Relaxed surfaces of Sr3Ba3InScIr2O12 (R32)

Miller indices refer to the conventional cell with roughly a = 9.9 Å, c = 11.5 Å. A slab's termination, or an adsorbate's site, needn't be the most stable one. Unless it was free, the lattice is the bulk crystal's, which may come from another functional.

A (11-20) slab (9 Ba, 3 In, 6 Ir, 36 O, 3 Sc and 9 Sr atoms), relaxed in r2SCAN with the first 22 atoms held:
66
Lattice="6.8913 0 0 -0.5459 9.5351 0 0 0 29.3918" pbc="T T F"
Ba 5.815 3.009 12.868
Ba 0.531 6.526 12.868
O 0.984 1.189 13.096
O 5.362 8.347 13.096
Ba 3.446 0 13.396
O 1.302 4.243 13.788
O 5.044 5.292 13.788
O 3.542 2.752 14.06
O 2.803 6.783 14.06
In 0 0 14.701
Ir 1.611 2.42 14.701
Sc 3.173 4.768 14.701
Ir 4.735 7.115 14.701
O 6.518 2.092 15.364
O -0.172 7.443 15.364
O 1.94 0.552 15.642
O 4.405 8.983 15.642
Sr -0.273 4.768 16.023
O 2.226 3.628 16.254
O 4.12 5.907 16.254
Sr 4.263 1.749 16.523
Sr 2.082 7.786 16.523
Ba 0.638 1.796 8.027
Ba 5.707 7.739 8.027
O 5.601 3.608 8.192
O 0.745 5.927 8.192
Ba 3.173 4.768 8.443
O 5.381 0.483 8.895
O 0.964 9.053 8.895
O 2.967 2.094 9.159
O 3.378 7.442 9.159
Sc 3.446 0 9.684
Ir 4.957 2.356 9.736
In -0.273 4.768 9.689
Ir 1.389 7.179 9.736
O 0.066 2.637 10.378
O 6.279 6.898 10.378
O 4.634 4.233 10.646
O 1.711 5.302 10.646
Sr 0 0 11.099
O 4.347 1.136 11.287
O 1.998 8.399 11.287
Sr 2.36 2.997 11.562
Sr 3.985 6.538 11.562
Ba 0.801 1.791 17.821
Ba 5.545 7.744 17.821
O 5.677 3.611 18.107
O 0.668 5.924 18.107
Ba 3.173 4.768 18.311
O 5.366 0.513 18.751
O 0.979 9.022 18.751
O 3.123 2.031 19.003
O 3.223 7.505 19.003
Sc 3.446 0 19.705
Ir 5.067 2.325 19.69
Ir 1.278 7.21 19.69
In -0.273 4.768 19.848
O 0.174 2.596 20.383
O 6.171 6.939 20.383
O 4.654 4.216 20.63
O 1.691 5.319 20.63
Sr 0 0 20.793
O 4.422 1.065 21.191
Sr 2.568 2.964 21.206
Sr 3.778 6.571 21.206
O 1.923 8.47 21.191

A (10-11) slab (12 Ba, 4 In, 8 Ir, 48 O, 4 Sc and 12 Sr atoms), relaxed in r2SCAN:
88
Lattice="9.5508 0 0 0 9.9369 0 0 0 29.56" pbc="T T F"
In 0.478 0.096 7.792
Sr 0.075 6.595 8.082
O 1.982 5.531 8.343
O 8.112 9.557 8.289
Ba 6.211 8.029 8.715
Ba 1.823 3.193 8.752
O 6.309 3.462 8.899
O 1.294 8.316 9.134
O 4.095 8.887 9.641
O 8.914 3.827 9.688
Ir 2.38 9.922 9.73
Ir 7.127 4.82 9.762
O 0.623 1.042 9.982
Sr 7.755 1.562 9.955
O 5.464 5.928 10.068
O 8.344 6.466 10.165
Sr 2.938 6.676 10.172
O 3.442 1.574 10.39
O 6.584 9.292 11.035
O 1.929 4.279 11.127
Ba 4.578 3.68 11.301
Ba 9.294 8.647 11.258
Sc 4.597 0.063 11.36
Sc 9.471 4.997 11.353
O 7.391 4.784 11.735
O 2.483 9.475 11.67
O 5.731 1.627 12.297
Sr 1.462 1.878 12.255
O 0.945 6.558 12.338
Sr 6.208 6.907 12.319
O 8.704 0.94 12.779
O 3.962 5.906 12.855
Ir 6.833 0.044 12.994
Ir 2.099 4.988 13.051
O 0.25 4.09 13.253
O 4.974 9.123 13.259
O 7.983 8.366 13.72
Ba 7.453 3.18 13.801
O 3.277 3.4 13.754
Ba 2.655 8.131 13.836
O 1.718 0.705 14.545
O 6.508 5.685 14.602
In 9.142 0.027 14.742
Sr 4.387 1.352 14.807
In 4.396 4.995 14.818
Sr 9.151 6.321 14.753
O 7.031 0.717 14.958
O 2.27 5.673 15.015
Ba 1.332 3.163 15.724
O 5.555 3.398 15.84
Ba 6.085 8.148 15.759
O 0.711 8.368 15.806
O 8.564 4.154 16.302
O 3.738 9.059 16.307
Ir 1.889 0.02 16.509
Ir 6.705 5.012 16.566
O 0.025 0.938 16.705
O 4.835 5.908 16.781
O 3.043 1.589 17.222
Sr 7.33 1.938 17.241
O 7.807 6.596 17.263
Sr 2.525 6.846 17.305
O 6.147 9.753 17.825
O 1.504 4.506 17.89
Sc 4.067 0.028 18.207
Sc 8.941 5.032 18.2
Ba 4.244 3.679 18.302
Ba 8.96 8.649 18.259
O 2.059 9.248 18.433
O 6.954 4.323 18.525
O 0.545 6.542 19.17
O 5.194 1.498 19.395
Sr 1.05 1.708 19.388
O 8.074 0.96 19.492
O 3.365 6.011 19.578
Sr 5.784 6.53 19.605
Ir 1.607 4.954 19.83
Ir 6.411 9.788 19.798
O 9.443 3.919 19.919
O 4.625 8.795 19.872
O 2.693 3.348 20.426
O 7.23 8.431 20.661
Ba 7.327 3.061 20.845
Ba 2.165 8.161 20.808
O 2.005 0.563 21.217
O 5.426 4.589 21.271
Sr 3.913 1.626 21.478
In 3.509 5.065 21.768

A (21-31) slab (12 Ba, 4 In, 8 Ir, 48 O, 4 Sc and 12 Sr atoms), relaxed in r2SCAN with the first 39 atoms held:
88
Lattice="6.8913 0 0 -0.8189 15.1411 0 0 0 29.7184" pbc="T T F"
In 6.345 5.746 12.155
O 4.12 1.809 12.432
O 2.996 8.557 12.452
Ba -0.015 12.512 12.565
O 0.756 10.054 12.685
O 4.405 4.916 12.863
Ir 1.065 8.033 12.949
O 4.498 11.045 13.029
O 1.394 5.959 13.225
Sr 2.082 3.496 13.303
O 4.816 14.157 13.378
O 5.972 7.505 13.468
Sc 2.627 10.25 13.719
O 2.257 12.364 13.775
Ba 3.173 0.04 14.052
O 0.711 1.262 14.158
Ba 5.542 3.057 14.54
Sr 3.717 6.801 14.451
Ir 4.189 12.467 14.489
O 1.68 8.664 14.813
Sr 6.072 9.816 14.969
O 6.173 12.56 15.224
In 5.799 14.754 15.284
O 3.269 2.423 15.581
O 3.574 10.817 15.561
Ba 0.258 6.378 15.694
O 1.029 3.92 15.814
O 3.859 13.923 15.992
Ir 1.338 1.899 16.078
O 4.771 4.911 16.158
Sr 1.537 12.503 16.431
O 0.848 14.966 16.354
O 5.089 8.023 16.507
O 6.245 1.371 16.597
Sc 2.9 4.116 16.848
O 2.53 6.23 16.904
Ba 2.627 9.048 17.181
O 0.165 10.269 17.287
Sr 3.99 0.667 17.579
O -0.08 13.533 8.097
Ba 5.649 0.036 8.349
In 5.924 11.831 9.051
O 2.653 14.679 9.435
Ba 0.299 3.439 9.519
O 1.124 1.037 9.657
Ir 0.679 14.147 9.848
O 5.021 1.989 9.929
O 4.127 10.912 9.898
O 1.038 12.151 10.185
Sr 1.902 9.948 10.34
O 5.338 5.185 10.35
O 5.597 13.686 10.386
Sc 3.094 1.262 10.56
O 2.661 3.421 10.761
Ba 2.915 6.048 10.912
O 0.542 7.441 11.027
Sr 3.404 13.002 11.24
Ir 4.68 3.466 11.362
Ba 5.337 9.172 11.448
O 1.359 14.822 11.691
Sr 6.574 0.77 11.869
O 6.675 3.516 12.05
Ir 4.479 6.32 17.652
Ba 5.031 12.062 17.654
O 1.929 2.585 18.004
Sr 6.207 3.652 18.027
O 6.469 6.354 18.378
In 6.066 8.589 18.564
O 2.711 11.427 18.635
O 3.793 4.653 18.729
Ba 0.632 0.298 18.857
O 4.105 14.053 18.915
O 0.444 12.922 18.986
O 4.111 7.793 19.141
Ir 0.79 10.902 19.216
Sr 1.929 6.52 19.269
O 5.347 1.816 19.537
O 1.167 8.824 19.477
O 5.705 10.404 19.793
O 3.005 0.098 19.964
Sc 2.423 13.12 19.958
Ba 3.249 2.621 20.38
Sr 3.333 9.941 20.491
Ir 4.226 15.08 20.596
O 1.519 11.541 21.045
Sr 6.188 12.63 21.278
O 3.866 13.23 21.384
O 5.864 15.137 21.471

A (01-12) slab (9 Ba, 3 In, 6 Ir, 36 O, 3 Sc and 9 Sr atoms), relaxed in r2SCAN with the first 30 atoms held:
66
Lattice="6.8913 0 0 0 9.9369 0 0 0 30.7176" pbc="T T F"
O 5.362 1.605 12.618
O 1.953 3.415 12.668
O 1.029 5.881 13.282
O 4.405 8.996 13.255
In 6.345 0 13.807
Ba 2.9 1.304 13.807
Sr 6.345 3.646 13.807
Sc 2.9 4.968 13.807
O 4.771 5.881 14.332
O 1.394 8.996 14.359
O 3.847 3.415 14.947
O 0.438 1.605 14.996
Ba 0.258 6.801 15.565
Sr 3.717 8.114 15.556
O 2.53 5.609 15.822
O 5.972 9.273 15.899
Ir 1.065 0 16.227
Ir 4.462 4.968 16.154
O 6.446 4.305 16.483
O 2.996 0.641 16.559
Ba 5.269 1.832 16.817
Sr 1.809 3.146 16.826
O 5.089 6.573 17.386
O 1.68 8.383 17.435
O 4.132 4.027 18.023
O 0.756 0.913 18.05
Sc 2.627 0 18.575
In 6.072 4.968 18.575
Ba 2.627 6.273 18.575
Sr 6.072 8.614 18.575
O 1.954 8.842 8.412
Ba 2.899 6.4 8.89
In 6.569 4.902 9.001
Sr 6.646 8.585 9.196
Sc 3.359 9.866 9.223
O 5.209 0.863 9.521
O 1.706 4.074 9.598
O 4.214 8.31 10.171
O 0.728 6.606 10.28
Ba 0.478 1.904 10.712
Sr 3.922 3.198 10.892
O 2.828 0.72 11.004
O 6.215 4.259 11.199
Ir 4.785 0.004 11.394
Ir 1.32 4.97 11.453
O 3.245 5.624 11.705
O 6.732 9.289 11.693
Ba 5.528 6.757 12.083
Sr 2.061 8.081 12.139
O 4.547 0.828 19.063
O 1.152 4.047 19.107
O 0.148 6.548 19.679
O 3.59 8.391 19.657
Sr 3.528 3.195 20.351
O 2.259 0.68 20.549
Ba 0.02 1.859 20.525
O 5.783 4.473 20.633
Ir 4.167 9.898 20.93
Ir 0.859 5.197 20.952
O 6.096 9.164 21.041
O 2.75 5.364 21.223
Sr 1.379 8.333 21.622
O 4.665 1.575 21.711
Ba 4.938 6.676 21.993
O 3.631 8.845 22.378
O 0.502 6.229 22.518
